Relaxed structures: NiNbP2

Films of NiNbP2 were cut with (10-10) or (11-20) faces. Each has the bulk's composition, and bare surfaces. Indices refer to the conventional cell of the ordered crystal (P63/mmc). The in-plane lattice was held at the bulk's, and all atoms relaxed.

NiNbP2 (P63/mmc), relaxed in r2SCAN+rVV10:
{"group": "P6_3/mmc", "cell": {"a": 3.367, "c": 11.354}, "sites": [["Nb", "2b", 0, 0, 0.25], ["Ni", "2a", 0, 0, 0], ["P", "4f", "1/3", "2/3", 0.1067]]}

The (10-10) surface of NiNbP2 (P63/mmc), 11.6 Å film, relaxed in r2SCAN:
32
Lattice="3.3755 0 0 0 11.375 0 0 0 23.6386" pbc="T T F"
P 0 1.187 6.53
P 0 4.501 6.53
Nb 1.688 2.844 7.503
Ni 1.688 0.08 7.562
Ni 1.688 5.608 7.562
Nb 1.688 8.531 7.702
P 0 6.825 8.261
P 0 10.237 8.261
P 1.688 1.275 9.45
P 1.688 4.413 9.45
Ni 0 0.02 10.341
Ni 0 5.668 10.341
Nb 0 8.531 10.272
Nb 0 2.844 10.449
P 1.688 6.885 11.268
P 1.688 10.178 11.268
P 0 1.197 12.371
P 0 4.49 12.371
Nb 1.688 8.531 13.189
Ni 1.688 5.707 13.298
Ni 1.688 11.355 13.298
Nb 1.688 2.844 13.366
P 0 6.962 14.188
P 0 10.1 14.188
P 1.688 1.138 15.377
P 1.688 4.55 15.377
Nb 0 2.844 15.936
Ni 0 5.767 16.076
Nb 0 8.531 16.136
Ni 0 11.295 16.076
P 1.688 6.874 17.108
P 1.688 10.188 17.108

The (10-10) surface of NiNbP2 (P63/mmc), 11.6 Å film, relaxed in PBEsol:
32
Lattice="3.3504 0 0 0 11.2865 0 0 0 23.6386" pbc="T T F"
P 0 1.187 6.573
P 0 4.456 6.573
Ni 1.675 0.065 7.572
Nb 1.675 2.822 7.553
Ni 1.675 5.578 7.572
Nb 1.675 8.465 7.724
P 0 6.781 8.322
P 0 10.149 8.322
P 1.675 1.235 9.462
P 1.675 4.408 9.462
Nb 0 8.465 10.313
Ni 0 0.013 10.351
Nb 0 2.822 10.438
Ni 0 5.631 10.351
P 1.675 6.823 11.291
P 1.675 10.106 11.291
P 0 1.18 12.348
P 0 4.463 12.348
Nb 1.675 8.465 13.2
Nb 1.675 2.822 13.326
Ni 1.675 5.656 13.287
Ni 1.675 11.274 13.287
P 0 6.878 14.177
P 0 10.051 14.177
P 1.675 1.137 15.317
P 1.675 4.506 15.317
Nb 0 2.822 15.915
Ni 0 5.709 16.067
Nb 0 8.465 16.085
Ni 0 11.221 16.067
P 1.675 6.83 17.065
P 1.675 10.099 17.065

The (10-10) surface of NiNbP2 (P63/mmc), 11.6 Å film, relaxed in r2SCAN+rVV10:
32
Lattice="3.367 0 0 0 11.3558 0 0 0 23.6386" pbc="T T F"
P 0 1.182 6.537
P 0 4.496 6.537
Nb 1.684 2.839 7.513
Ni 1.684 0.077 7.568
Ni 1.684 5.6 7.568
Nb 1.684 8.517 7.704
P 0 6.815 8.278
P 0 10.219 8.278
P 1.684 1.267 9.454
P 1.684 4.411 9.454
Ni 0 0.019 10.345
Ni 0 5.659 10.345
Nb 0 8.517 10.281
Nb 0 2.839 10.449
P 1.684 6.871 11.273
P 1.684 10.163 11.273
P 0 1.193 12.366
P 0 4.485 12.366
Nb 1.684 8.517 13.19
Ni 1.684 5.697 13.294
Ni 1.684 11.337 13.294
Nb 1.684 2.839 13.358
P 0 6.945 14.185
P 0 10.089 14.185
P 1.684 1.137 15.361
P 1.684 4.541 15.361
Nb 0 2.839 15.935
Ni 0 5.755 16.07
Nb 0 8.517 16.126
Ni 0 11.278 16.07
P 1.684 6.86 17.102
P 1.684 10.174 17.102

The (11-20) surface of NiNbP2 (P63/mmc), 8.4 Å film, relaxed in r2SCAN:
40
Lattice="11.375 0 0 0 5.8465 0 0 0 19.7006" pbc="T T F"
P 6.783 1.041 6.443
P 10.28 1.041 6.443
P 1.095 4.805 6.443
P 4.592 4.805 6.443
Nb 8.531 2.755 6.719
Ni 0 2.923 6.745
Ni 5.688 2.923 6.745
Nb 2.844 3.091 6.719
Nb 8.531 0.13 8.126
Nb 2.844 5.717 8.126
Ni 0 0 8.176
Ni 5.688 0 8.176
P 1.267 1.875 8.155
P 4.421 1.875 8.155
P 6.954 3.971 8.155
P 10.108 3.971 8.155
P 6.879 1.002 9.85
P 10.184 1.002 9.85
Ni 0 2.923 9.85
Nb 2.844 2.927 9.85
Ni 5.688 2.923 9.85
Nb 8.531 2.919 9.85
P 1.191 4.844 9.85
P 4.496 4.844 9.85
Ni 0 0 11.525
Ni 5.688 0 11.525
P 1.267 1.875 11.546
P 4.421 1.875 11.546
P 6.954 3.971 11.546
P 10.108 3.971 11.546
Nb 8.531 0.13 11.575
Nb 2.844 5.717 11.575
Nb 8.531 2.755 12.981
Ni 0 2.923 12.956
Ni 5.688 2.923 12.956
Nb 2.844 3.091 12.981
P 6.783 1.041 13.257
P 10.28 1.041 13.257
P 1.095 4.805 13.257
P 4.592 4.805 13.257

The (11-20) surface of NiNbP2 (P63/mmc), 8.4 Å film, relaxed in PBEsol:
40
Lattice="11.2865 0 0 0 5.803 0 0 0 19.7006" pbc="T T F"
P 6.726 1.014 6.481
P 10.204 1.014 6.481
P 1.082 4.789 6.481
P 4.561 4.789 6.481
Nb 8.465 2.741 6.732
Ni 0 2.902 6.709
Ni 5.643 2.902 6.709
Nb 2.822 3.062 6.732
Nb 8.465 0.108 8.144
Nb 2.822 5.696 8.144
Ni 0 0 8.204
Ni 5.643 0 8.204
P 1.237 1.88 8.165
P 4.406 1.88 8.165
P 6.881 3.923 8.165
P 10.049 3.923 8.165
P 6.827 0.995 9.85
P 10.103 0.995 9.85
Ni 0 2.902 9.85
Nb 2.822 2.908 9.85
Ni 5.643 2.902 9.85
Nb 8.465 2.895 9.85
P 1.184 4.808 9.85
P 4.459 4.808 9.85
Ni 0 0 11.496
Ni 5.643 0 11.496
P 1.237 1.88 11.536
P 4.406 1.88 11.536
P 6.881 3.923 11.536
P 10.049 3.923 11.536
Nb 8.465 0.108 11.557
Nb 2.822 5.696 11.557
Nb 8.465 2.741 12.969
Ni 0 2.902 12.991
Ni 5.643 2.902 12.991
Nb 2.822 3.062 12.969
P 6.726 1.014 13.22
P 10.204 1.014 13.22
P 1.082 4.789 13.22
P 4.561 4.789 13.22

The (11-20) surface of NiNbP2 (P63/mmc), 8.4 Å film, relaxed in r2SCAN+rVV10:
40
Lattice="11.3558 0 0 0 5.8318 0 0 0 19.7006" pbc="T T F"
P 6.767 1.033 6.446
P 10.266 1.033 6.446
P 1.089 4.799 6.446
P 4.588 4.799 6.446
Nb 8.517 2.748 6.723
Ni 0 2.916 6.741
Ni 5.678 2.916 6.741
Nb 2.839 3.084 6.723
Nb 8.517 0.125 8.129
Nb 2.839 5.707 8.129
Ni 0 0 8.182
Ni 5.678 0 8.182
P 1.26 1.874 8.158
P 4.418 1.874 8.158
P 6.938 3.957 8.158
P 10.096 3.957 8.158
P 6.867 0.999 9.85
P 10.166 0.999 9.85
Ni 0 2.916 9.85
Nb 2.839 2.919 9.85
Ni 5.678 2.916 9.85
Nb 8.517 2.913 9.85
P 1.189 4.833 9.85
P 4.489 4.833 9.85
Ni 0 0 11.519
Ni 5.678 0 11.519
P 1.26 1.874 11.542
P 4.418 1.874 11.542
P 6.938 3.957 11.542
P 10.096 3.957 11.542
Nb 8.517 0.125 11.571
Nb 2.839 5.707 11.571
Nb 8.517 2.748 12.978
Ni 0 2.916 12.96
Ni 5.678 2.916 12.96
Nb 2.839 3.084 12.978
P 6.767 1.033 13.254
P 10.266 1.033 13.254
P 1.089 4.799 13.254
P 4.588 4.799 13.254
